Relaxed structures from a DFT study of an O vacancy near the interface of amorphous HfO2 on amorphous In3GaZn2O8

They can include metastable forms and reference structures, such as a clean host or a free molecule. Learned potentials proposed many of the starting structures, and made any amorphous part.

A reaction's end (Ga10H2Hf40In30O159Zn20, charge +2), relaxed in r2SCAN:
261
Lattice="11 0 0 0 11 0 0 0 26.6804" pbc="T T T"
O 5.251 3.364 0.043
In 1.693 9.216 0.22
O 4.298 5.819 0.373
O 5.074 0.036 0.503
Ga 0.766 4.058 0.711
O 3.47 8.314 0.724
In 9.738 1.588 0.767
H 8.479 3.358 0.819
O 10.39 5.307 0.987
O 0.465 7.673 1.072
Zn 5.031 1.824 1.158
H 8.088 3.023 1.38
O 7.079 5.377 1.423
Zn 6.919 7.418 1.431
O 7.412 9.71 1.467
O 8.877 7.376 1.633
O 0.486 2.507 1.832
In 9.558 9.41 1.815
O 0.647 10.191 1.847
In 1.913 0.907 1.876
In 4.861 9.545 1.944
Zn 5.696 4.193 2.007
O 1.807 4.952 2.083
In 3.576 6.577 2.122
Zn 7.195 0.482 2.269
Ga 0.666 6.432 2.444
O 9.198 0.494 2.48
O 3.523 2.144 2.475
O 6.505 2.379 2.479
In 8.846 5.248 2.524
O 5.35 7.658 2.729
O 3.085 10.402 2.93
Zn 3.101 3.826 3.344
O 2.047 7.346 3.317
O 4.601 5.063 3.37
O 5.752 10.782 3.528
O 9.221 3.403 3.576
In 1.465 9.269 3.691
In 0.225 3.32 3.837
O 10.451 6.043 3.759
Zn 4.152 0.821 3.892
O 10.221 9.191 3.911
Zn 7.543 2.494 4.094
O 0.687 1.279 4.302
O 7.769 5.739 4.316
In 9.875 0.223 4.526
In 5.698 6.685 4.602
In 9.185 7.485 4.702
O 7.234 8.201 4.822
O 1.884 3.952 4.853
O 7.948 0.774 5.035
In 6.605 10.032 5.329
O 3.496 1.363 5.557
O 3.755 6.976 5.612
O 1.807 9.416 5.752
O 7.059 3.191 5.865
Ga 7.738 4.883 5.958
In 1.545 1.059 6.256
In 2.628 5.32 6.26
O 4.716 9.728 6.323
O 6.146 5.717 6.427
O 10.608 0.08 6.533
Ga 3.298 8.525 6.5
O 9.857 7.996 6.586
Ga 4.254 0.405 6.968
Zn 5.421 3.533 7.015
Zn 0.278 9.207 6.989
In 7.616 1.43 7.121
O 9.059 5.275 7.155
O 7.421 10.352 7.236
O 5.545 1.578 7.465
O 1.016 5.561 7.493
O 3.805 4.312 7.586
O 2.721 0.271 7.943
O 0.909 2.269 7.918
In 10.709 4.008 7.913
Ga 9.178 6.988 7.922
O 9.184 2.441 7.97
Zn 6.159 6.185 8.245
O 2.802 8.11 8.228
In 10.319 0.614 8.576
O 7.57 7.461 8.742
O 6.338 4.178 8.811
O 0.468 9.779 8.869
Zn 1.476 6.766 9.01
In 7.031 9.559 9.083
O 10.411 6.995 9.293
Zn 2.164 1.921 9.369
Zn 5.453 1.286 9.503
O 7.36 1.347 9.6
In 2.612 9.771 9.556
O 5.029 10.37 9.579
In 4.297 4.475 9.664
O 9.02 10.06 9.724
In 7.999 3.433 9.794
O 4.014 2.438 9.898
O 10.009 4.28 9.862
O 5.233 6.473 9.917
O 2.616 5.668 10.262
Ga 10.483 8.823 10.262
O 10.415 1.243 10.517
O 2.309 0.457 10.745
O 1.323 8.056 10.715
Ga 9.793 5.957 10.843
In 6.987 7.048 11.108
In 8.503 0.594 11.226
O 1.637 2.973 11.176
O 8.004 5.271 11.218
In 3.711 7.196 11.214
O 6.657 9.072 11.168
O 9.163 7.697 11.333
O 3.548 9.184 11.579
Ga 5.168 10.118 11.568
In 10.596 3.038 11.672
Zn 0.758 0.397 11.846
O 8.48 2.701 11.786
In 3.563 1.915 11.942
O 4.059 4.095 12.068
In 2.013 4.783 12.132
O 10.787 9.713 12.075
O 5.462 0.9 12.171
O 10.86 5.253 12.204
O 5.371 6.772 12.597
In 1.304 8.365 12.814
Zn 8.041 4.202 12.946
O 8.043 10.714 13.009
In 9.114 8.832 13.118
O 10.817 1.496 13.164
O 2.573 6.605 13.176
Ga 4.969 5.099 13.288
O 2.616 0.995 13.566
O 5.215 9.871 13.658
O 6.375 4.077 13.797
O 10.684 7.518 13.888
O 1.212 3.922 13.96
O 7.72 7.658 14.019
Zn 5.88 8.07 14.022
Hf 6.369 0.438 14.22
Zn 3.387 10.367 14.337
O 9.203 4.585 14.424
Hf 10.97 5.602 14.406
Zn 9.792 0.715 14.706
Hf 1.192 2.02 14.708
O 2.245 8.767 14.675
O 4.297 5.29 15.014
O 5.188 1.927 15.082
O 8.086 0.412 15.385
Hf 3.144 6.997 15.367
O 0.502 10.942 15.373
Zn 8.282 6.707 15.556
O 10.439 2.418 15.666
O 4.898 7.988 15.681
Hf 5.814 3.889 15.779
O 1.487 5.921 15.835
O 2.475 2.375 16.227
O 5.866 10.765 16.171
O 9.994 5.952 16.269
O 3.126 10.711 16.285
O 7.48 2.789 16.357
Hf 9.252 3.85 16.437
O 6.947 5.446 16.375
Hf 1.372 9.728 16.666
Hf 4.343 1.198 16.846
O 7.647 7.95 17.021
Hf 5.823 8.944 17.21
Hf 7.794 0.909 17.313
O 2.528 7.824 17.289
O 4.657 3.408 17.352
O 10.821 8.286 17.362
O 0.152 4.111 17.587
O 9.493 10.676 17.636
Hf 0.658 6.416 17.67
Hf 2.034 3.314 17.914
O 9.254 2.078 18.212
O 8.621 4.634 18.217
O 5.949 1.272 18.307
Hf 7.074 6.015 18.344
Hf 9.054 8.799 18.31
O 5.318 7.383 18.426
O 4.499 9.902 18.53
O 7.24 10.028 18.518
O 1.31 10.656 18.466
O 3.371 1.872 18.675
O 2.206 5.178 18.722
O 0.906 2.124 19.112
Hf 10.499 0.551 19.202
Hf 5.239 2.994 19.434
Hf 10.058 3.665 19.414
O 5.987 4.812 19.359
Hf 3.613 8.133 19.355
O 10.689 5.859 19.501
O 8.36 7.18 19.464
O 1.491 7.694 19.718
O 10.022 9.467 19.979
Hf 5.919 10.708 20.034
Hf 2.517 0.655 20.082
O 6.842 2.425 20.474
Hf 1.539 5.756 20.642
O 4.533 1.04 20.727
O 9.825 1.919 20.663
O 8.737 4.493 20.735
O 3.627 6.59 20.683
O 2.734 9.683 20.725
O 5.115 9.044 20.914
O 0.648 0.165 20.984
O 0.498 3.968 21.019
O 4.295 3.683 21.149
Hf 9.308 6.341 21.119
Hf 0.724 9.048 21.16
O 7.355 10.682 21.383
O 2.311 1.908 21.711
O 0.119 6.944 21.882
Hf 0.311 2.118 22.036
Hf 7.494 3.466 21.956
O 8.004 7.589 22.052
Hf 4.398 5.475 22.227
O 6.415 5.175 22.39
O 2.267 5.587 22.546
Hf 4.159 2.14 22.639
Hf 3.919 9.107 22.571
Hf 8.22 9.496 22.61
O 10.241 9.349 22.744
O 1.976 8.514 22.806
O 4.177 0.016 23.105
O 8.876 5.388 23.082
O 6.211 2.314 23.216
O 8.96 2.576 23.191
O 4.848 7.353 23.276
O 0.643 0.644 23.678
O 4.081 4.034 23.667
O 0.48 3.236 23.77
Hf 7.236 6.584 23.765
Hf 1.347 6.825 23.82
O 7.296 8.638 24.236
O 8.666 10.875 24.191
Hf 9.75 4.174 24.472
Hf 7.581 1.649 24.575
O 3.267 1.837 24.59
Hf 10.555 10.189 24.602
O 3.738 9.179 24.841
O 6.154 0.167 24.891
O 5.742 5.792 25.032
O 10.936 5.862 24.952
O 2.825 6.279 25.047
Hf 4.149 0.088 25.237
Hf 1.226 1.897 25.192
O 0.59 8.46 25.205
O 8.005 3.498 25.342
O 8.369 6.268 25.499
Hf 3.864 4.365 25.633
Hf 4.494 7.399 25.604
Hf 7.319 9.87 26.033
O 10.943 0.493 26.12
O 10.599 3.07 26.129
O 9.318 9.133 26.214
O 2.156 3.53 26.286
Zn 6.943 4.826 26.252
Hf 10.005 7.078 26.388
O 2.421 0.283 26.502
O 7.975 0.904 26.532
O 6.056 8.306 26.557

A reaction's end (Ga10H2Hf40In30O159Zn20, charge +2), relaxed in r2SCAN:
261
Lattice="11 0 0 0 11 0 0 0 26.6804" pbc="T T T"
In 1.733 9.292 0.208
O 4.251 5.782 0.387
O 5.015 10.998 0.455
In 9.278 1.99 0.579
O 3.446 8.279 0.717
Ga 0.838 4.171 0.835
O 10.545 5.509 0.951
O 0.386 7.869 1.023
Zn 4.968 1.791 1.112
O 7.001 5.44 1.335
Zn 6.91 7.466 1.455
O 7.46 9.732 1.466
O 8.868 7.399 1.594
In 9.597 9.536 1.73
O 0.635 10.268 1.778
Zn 5.683 4.198 1.905
In 4.841 9.523 1.932
H 8.985 3.426 1.977
In 1.815 0.951 2.064
Zn 7.229 0.5 2.205
O 1.855 5.069 2.179
In 3.594 6.588 2.177
In 8.831 5.277 2.271
Ga 0.691 6.611 2.325
O 9.257 0.76 2.389
O 6.447 2.374 2.416
O 0.491 2.83 2.392
O 3.498 2.131 2.452
H 10.672 2.309 2.513
O 5.36 7.654 2.76
O 3.11 10.376 2.869
O 4.669 5.034 3.345
O 2.018 7.503 3.262
Zn 3.193 3.778 3.395
O 5.776 10.793 3.498
O 10.51 6.046 3.654
O 10.123 9.223 3.83
In 1.415 9.428 3.754
Zn 4.121 0.739 3.892
O 0.916 0.696 4.159
Zn 6.942 2.228 4.186
O 7.954 5.588 4.206
In 0.277 4.186 4.285
In 9.869 0.306 4.477
In 5.775 6.519 4.617
In 9.162 7.483 4.618
O 7.208 8.085 4.808
O 7.901 0.678 4.976
O 2.146 3.98 4.968
In 6.594 9.928 5.301
O 3.51 1.358 5.537
O 9.824 3.569 5.513
O 3.864 6.945 5.636
O 7.061 3.061 5.843
Ga 8.099 4.621 5.831
O 1.813 9.328 5.805
In 1.549 0.97 6.225
O 6.354 5.51 6.348
O 4.707 9.733 6.272
In 2.774 5.345 6.43
O 10.57 0.072 6.49
O 9.871 7.899 6.511
Ga 3.334 8.488 6.512
Ga 4.274 0.408 6.956
Zn 5.545 3.556 7.042
Zn 0.234 9.168 6.959
In 7.648 1.323 7.114
O 7.423 10.259 7.203
O 8.909 5.244 7.382
O 1.008 5.511 7.438
O 5.58 1.542 7.472
In 10.625 3.921 7.707
O 3.915 4.269 7.674
O 2.741 0.235 7.918
O 0.905 2.204 7.882
Ga 9.165 6.985 7.915
O 9.136 2.334 8.07
Zn 6.317 6.057 8.178
O 2.857 8.04 8.241
In 10.366 0.581 8.577
O 7.566 7.482 8.739
O 0.487 9.741 8.822
O 6.381 4.099 8.866
Zn 1.468 6.704 8.994
In 7.039 9.575 9.103
Zn 2.171 1.909 9.346
O 10.43 6.998 9.265
Zn 5.45 1.251 9.505
In 2.625 9.738 9.536
O 7.34 1.213 9.643
O 5.006 10.324 9.592
In 4.378 4.433 9.732
O 9.055 10.017 9.718
In 8.067 3.359 9.773
O 10.088 4.23 9.807
O 4.017 2.396 9.906
O 5.293 6.431 9.858
Ga 10.505 8.787 10.245
O 2.652 5.648 10.257
O 10.446 1.195 10.525
O 2.31 0.423 10.727
O 1.344 8.041 10.687
Ga 9.829 5.9 10.789
In 7.031 7.025 11.044
In 3.77 7.185 11.14
In 8.539 0.544 11.239
O 1.681 2.947 11.193
O 8.045 5.236 11.186
O 6.675 9.057 11.186
O 9.191 7.65 11.322
In 10.63 3.018 11.616
O 3.553 9.146 11.61
Ga 5.173 10.091 11.578
O 8.512 2.667 11.774
Zn 0.775 0.369 11.857
In 3.558 1.88 11.938
O 4.095 4.077 12.062
In 2.042 4.777 12.126
O 10.807 9.684 12.07
O 5.457 0.872 12.197
O 10.889 5.229 12.187
O 5.407 6.759 12.561
In 1.35 8.347 12.788
Zn 8.073 4.185 12.918
O 8.079 10.695 13.04
In 9.139 8.791 13.1
O 10.833 1.498 13.16
O 2.598 6.593 13.19
Ga 5.006 5.097 13.27
O 2.62 0.975 13.579
O 5.225 9.85 13.677
O 6.413 4.084 13.8
O 10.722 7.5 13.873
O 1.243 3.923 13.967
O 7.736 7.669 14.048
Zn 5.889 8.044 14.008
Hf 6.373 0.426 14.216
Zn 3.397 10.349 14.347
O 9.216 4.588 14.419
Hf 10.988 5.59 14.389
Zn 9.781 0.721 14.681
Hf 1.192 2.022 14.7
O 2.242 8.764 14.687
O 4.318 5.289 14.994
O 5.201 1.933 15.086
Hf 3.151 6.987 15.35
O 8.081 0.444 15.397
O 0.487 10.947 15.381
Zn 8.292 6.714 15.569
O 10.442 2.425 15.675
O 4.902 7.98 15.684
Hf 5.823 3.897 15.772
O 1.499 5.919 15.85
O 2.472 2.379 16.233
O 5.86 10.77 16.182
O 10.005 5.961 16.264
O 3.121 10.716 16.298
O 7.486 2.809 16.381
Hf 9.26 3.865 16.431
O 6.943 5.46 16.384
Hf 1.362 9.745 16.665
Hf 4.337 1.214 16.839
O 7.641 7.96 17.039
Hf 5.817 8.951 17.212
Hf 7.786 0.926 17.32
O 2.526 7.833 17.312
O 4.659 3.424 17.352
O 10.809 8.301 17.368
O 0.138 4.121 17.599
Hf 0.644 6.43 17.661
O 9.488 10.697 17.653
Hf 2.017 3.326 17.911
O 8.622 4.652 18.22
O 5.932 1.288 18.311
O 9.239 2.085 18.258
Hf 7.068 6.024 18.348
Hf 9.042 8.822 18.316
O 5.304 7.393 18.436
O 4.496 9.908 18.548
O 7.23 10.044 18.529
O 1.291 10.679 18.479
O 3.356 1.893 18.678
O 2.189 5.185 18.739
O 0.889 2.151 19.132
Hf 10.482 0.572 19.228
Hf 3.573 8.15 19.315
Hf 5.217 3.008 19.431
Hf 10.046 3.682 19.429
O 5.994 4.817 19.38
O 10.674 5.872 19.509
O 8.35 7.199 19.475
O 1.455 7.718 19.723
O 10 9.495 19.997
Hf 5.914 10.746 20.043
Hf 2.501 0.675 20.083
O 6.809 2.416 20.489
Hf 1.514 5.788 20.638
O 4.506 1.066 20.741
O 9.823 1.945 20.718
O 8.711 4.514 20.737
O 3.602 6.634 20.68
O 2.725 9.696 20.71
O 0.645 0.193 21.012
O 5.133 9.104 20.967
O 0.466 4.005 21.063
Hf 9.293 6.362 21.115
O 4.278 3.718 21.151
Hf 0.702 9.08 21.165
O 7.367 10.726 21.382
O 2.283 1.964 21.704
Hf 7.447 3.511 21.939
O 0.086 6.992 21.891
Hf 0.313 2.16 22.071
O 7.999 7.609 22.066
Hf 4.367 5.519 22.215
O 6.384 5.226 22.386
O 2.24 5.631 22.543
Hf 4.099 2.194 22.647
Hf 3.896 9.145 22.564
Hf 8.198 9.523 22.612
O 1.955 8.557 22.797
O 10.209 9.43 22.772
O 4.053 0.063 23.11
O 8.836 5.388 23.093
O 6.142 2.392 23.245
O 8.828 2.667 23.257
O 4.802 7.377 23.304
O 0.658 0.693 23.742
O 4.029 4.091 23.657
Hf 7.21 6.603 23.767
Hf 1.341 6.883 23.808
O 0.384 3.26 23.852
O 7.276 8.639 24.248
O 8.588 10.931 24.193
Hf 9.708 4.247 24.518
Hf 7.476 1.652 24.555
O 3.239 1.932 24.627
Hf 10.503 10.287 24.633
O 6.065 0.133 24.804
O 10.905 5.946 24.898
O 3.677 9.194 24.873
O 5.733 5.796 25.038
O 2.781 6.278 25.066
Hf 4.067 0.125 25.218
O 0.556 8.552 25.194
Hf 1.165 1.938 25.308
O 8.386 6.191 25.491
O 8.146 3.358 25.618
Hf 3.833 4.338 25.636
Hf 4.445 7.388 25.617
Hf 7.223 9.876 26.015
O 10.678 0.702 26.128
Zn 6.929 4.779 26.208
O 9.25 9.184 26.171
O 10.697 3.228 26.315
Hf 9.997 7.18 26.319
O 2.299 0.366 26.48
O 7.694 0.911 26.549
O 2.195 3.491 26.46
O 6.008 8.323 26.583
O 5.269 3.324 26.655

A reaction's end (Ga10H2Hf40In30O159Zn20, charge +2), relaxed in r2SCAN:
261
Lattice="11 0 0 0 11 0 0 0 26.6804" pbc="T T T"
O 5.256 3.342 0.021
In 1.721 9.264 0.253
O 4.351 5.828 0.36
O 5.103 0.026 0.522
Ga 0.831 4.085 0.707
O 3.489 8.32 0.728
In 9.735 1.68 0.772
O 10.485 5.377 0.92
Zn 4.967 1.823 1.148
O 0.438 7.763 1.112
O 7.091 5.376 1.378
Zn 6.939 7.434 1.442
O 7.447 9.685 1.464
O 8.893 7.353 1.657
In 9.588 9.409 1.809
O 0.488 2.598 1.879
Zn 5.715 4.187 1.941
O 0.655 10.229 1.885
In 1.859 0.956 1.977
O 1.904 5.012 2.01
In 4.873 9.548 1.973
Zn 7.228 0.527 2.064
In 3.617 6.576 2.118
O 6.524 2.388 2.426
In 8.877 5.229 2.392
Ga 0.707 6.439 2.403
O 9.212 0.539 2.47
O 3.528 2.14 2.488
O 5.379 7.657 2.745
H 9.347 3.465 2.865
O 3.093 10.393 2.937
Zn 3.11 3.839 3.331
O 4.655 5.038 3.339
O 2.071 7.341 3.307
O 5.801 10.838 3.528
O 10.523 5.89 3.712
In 1.474 9.25 3.696
Zn 4.137 0.784 3.903
In 0.132 3.461 3.905
O 10.212 9.149 3.898
Zn 6.981 2.18 4.205
O 0.656 1.337 4.257
O 7.902 5.605 4.286
In 9.878 0.202 4.499
In 5.742 6.579 4.605
In 9.221 7.394 4.667
O 1.915 3.977 4.814
O 7.256 8.103 4.807
O 7.948 0.714 5.085
In 6.611 9.939 5.308
O 3.474 1.379 5.538
O 9.871 3.55 5.614
O 3.811 6.933 5.623
O 1.797 9.33 5.742
H 9.566 2.685 5.925
O 7.019 3.086 5.867
Ga 7.889 4.726 5.928
In 1.511 1.159 6.231
In 2.626 5.306 6.26
O 4.685 9.727 6.253
O 6.232 5.577 6.379
O 10.618 0.085 6.498
Ga 3.307 8.481 6.488
O 9.85 7.953 6.554
Ga 4.204 0.383 6.941
Zn 5.424 3.535 7.016
Zn 0.266 9.193 6.962
In 7.549 1.322 7.217
O 7.363 10.256 7.239
O 8.888 5.291 7.365
O 5.487 1.545 7.474
O 0.999 5.588 7.462
O 3.795 4.293 7.585
In 10.644 4.036 7.795
O 2.668 0.271 7.906
O 0.869 2.29 7.921
Ga 9.128 7.033 7.937
O 9.126 2.364 8.002
Zn 6.221 6.106 8.202
O 2.816 8.101 8.226
In 10.338 0.604 8.568
O 6.314 4.124 8.824
O 7.519 7.481 8.759
O 0.445 9.762 8.842
Zn 1.462 6.759 8.992
In 6.981 9.552 9.121
O 10.39 7.011 9.285
Zn 2.127 1.932 9.368
Zn 5.389 1.261 9.514
In 2.591 9.768 9.536
O 7.297 1.286 9.606
O 4.961 10.342 9.601
In 4.285 4.465 9.657
O 8.998 10.041 9.719
In 8.008 3.41 9.765
O 10.027 4.255 9.827
O 3.975 2.434 9.898
O 5.235 6.446 9.878
O 2.607 5.667 10.257
Ga 10.469 8.81 10.253
O 10.408 1.216 10.517
O 2.289 0.446 10.732
O 1.315 8.057 10.689
Ga 9.79 5.932 10.812
In 6.984 7.029 11.072
In 8.492 0.574 11.215
O 1.633 2.962 11.189
O 8.004 5.249 11.191
In 3.726 7.191 11.178
O 6.614 9.055 11.19
O 9.145 7.675 11.332
In 10.588 3.029 11.634
O 3.508 9.162 11.625
Ga 5.127 10.105 11.593
O 8.469 2.684 11.761
Zn 0.747 0.387 11.85
In 3.542 1.911 11.941
O 4.051 4.088 12.067
In 2.007 4.786 12.123
O 10.782 9.7 12.068
O 5.435 0.889 12.179
O 10.852 5.24 12.191
O 5.377 6.76 12.578
In 1.327 8.366 12.792
Zn 8.048 4.192 12.926
O 8.038 10.706 13.008
In 9.117 8.816 13.109
O 10.814 1.504 13.161
O 2.575 6.601 13.177
Ga 4.971 5.09 13.277
O 2.605 0.988 13.569
O 5.208 9.864 13.672
O 6.384 4.077 13.792
O 10.7 7.514 13.873
O 1.219 3.93 13.963
O 7.721 7.674 14.043
Zn 5.875 8.057 14.006
Hf 6.37 0.429 14.215
Zn 3.38 10.364 14.341
O 9.2 4.589 14.417
Hf 10.971 5.602 14.393
Zn 9.791 0.717 14.693
Hf 1.188 2.03 14.702
O 2.238 8.767 14.683
O 4.307 5.288 15.008
O 5.197 1.927 15.083
O 8.089 0.415 15.385
Hf 3.146 6.993 15.356
O 0.499 10.947 15.379
Zn 8.289 6.707 15.557
O 10.437 2.421 15.669
O 4.903 7.982 15.68
Hf 5.821 3.891 15.772
O 1.491 5.922 15.833
O 2.477 2.373 16.226
O 5.872 10.764 16.175
O 10.002 5.953 16.264
O 3.13 10.712 16.292
O 7.487 2.792 16.364
Hf 9.257 3.858 16.432
O 6.958 5.443 16.379
Hf 1.373 9.732 16.661
Hf 4.351 1.199 16.843
O 7.656 7.945 17.034
Hf 5.832 8.94 17.203
Hf 7.804 0.911 17.312
O 2.534 7.82 17.296
O 4.665 3.41 17.35
O 10.826 8.287 17.368
O 0.159 4.113 17.589
O 9.504 10.678 17.644
Hf 0.664 6.416 17.662
Hf 2.042 3.315 17.91
O 9.26 2.075 18.23
O 8.634 4.637 18.222
O 5.959 1.275 18.311
Hf 7.085 6.016 18.344
Hf 9.062 8.802 18.317
O 5.325 7.383 18.425
O 4.51 9.9 18.532
O 7.249 10.028 18.519
O 1.315 10.658 18.472
O 3.381 1.876 18.676
O 2.213 5.18 18.723
O 0.914 2.129 19.118
Hf 10.507 0.554 19.211
Hf 3.616 8.135 19.34
Hf 5.25 2.995 19.43
Hf 10.07 3.667 19.416
O 5.998 4.812 19.36
O 10.701 5.863 19.506
O 8.369 7.181 19.473
O 1.499 7.703 19.727
O 10.028 9.471 19.992
Hf 5.934 10.709 20.032
Hf 2.529 0.655 20.078
O 6.846 2.428 20.489
Hf 1.551 5.764 20.638
O 4.544 1.04 20.728
O 9.841 1.926 20.683
O 8.754 4.496 20.741
O 3.639 6.594 20.675
O 2.751 9.687 20.725
O 5.137 9.05 20.92
O 0.664 0.172 20.992
O 0.514 3.975 21.028
O 4.307 3.685 21.148
Hf 9.324 6.347 21.117
Hf 0.736 9.057 21.164
O 7.373 10.694 21.383
O 2.331 1.908 21.715
O 0.13 6.959 21.887
Hf 0.339 2.128 22.041
Hf 7.506 3.478 21.959
O 8.036 7.609 22.061
Hf 4.413 5.479 22.213
O 6.429 5.194 22.376
O 2.284 5.601 22.544
Hf 4.176 2.14 22.637
Hf 3.94 9.12 22.566
Hf 8.239 9.519 22.618
O 1.991 8.537 22.811
O 10.256 9.375 22.767
O 4.218 0.02 23.115
O 8.875 5.383 23.091
O 6.229 2.343 23.25
O 8.952 2.596 23.222
O 4.854 7.363 23.279
O 0.662 0.65 23.698
O 4.092 4.039 23.657
O 0.489 3.236 23.784
Hf 7.253 6.599 23.757
Hf 1.377 6.846 23.811
O 7.299 8.658 24.233
O 8.668 10.896 24.23
Hf 9.774 4.182 24.478
Hf 7.587 1.676 24.605
O 3.278 1.829 24.58
Hf 10.568 10.208 24.625
O 6.17 0.188 24.921
O 10.951 5.891 24.913
O 3.748 9.191 24.852
O 5.766 5.79 25.011
O 2.842 6.285 25.055
Hf 1.251 1.893 25.215
O 0.612 8.479 25.23
Hf 4.162 0.096 25.25
O 8.08 3.479 25.438
O 8.395 6.304 25.494
Hf 3.89 4.38 25.619
Hf 4.512 7.407 25.598
Hf 7.329 9.86 26.027
O 10.936 0.521 26.149
O 10.636 3.101 26.151
Zn 6.978 4.834 26.22
O 9.329 9.145 26.216
O 2.193 3.529 26.272
Hf 10.051 7.103 26.356
O 2.436 0.322 26.536
O 6.08 8.304 26.547
O 7.959 0.943 26.608
